Relaxed surfaces of Mg2C (Fm-3m)

Miller indices refer to the conventional cell with roughly a = 5.4 Å. A slab's termination, or an adsorbate's site, needn't be the most stable one. Unless it was free, the lattice is the bulk crystal's, which may come from another functional.

A (111) slab (5 C and 10 Mg atoms), relaxed in r2SCAN:
15
Lattice="3.8338 0 0 -1.9169 3.3202 0 0 0 28.4064" pbc="T T F"
Mg 1.917 1.107 7.153
C 0 0 7.951
Mg 0 2.213 8.704
Mg 0 0 10.294
C 0 2.213 11.075
Mg 1.917 1.107 11.856
Mg 0 2.213 13.421
C 1.917 1.107 14.203
Mg 0 0 14.985
Mg 1.917 1.107 16.551
C 0 0 17.331
Mg 0 2.213 18.112
Mg 0 0 19.702
C 0 2.213 20.456
Mg 1.917 1.107 21.254
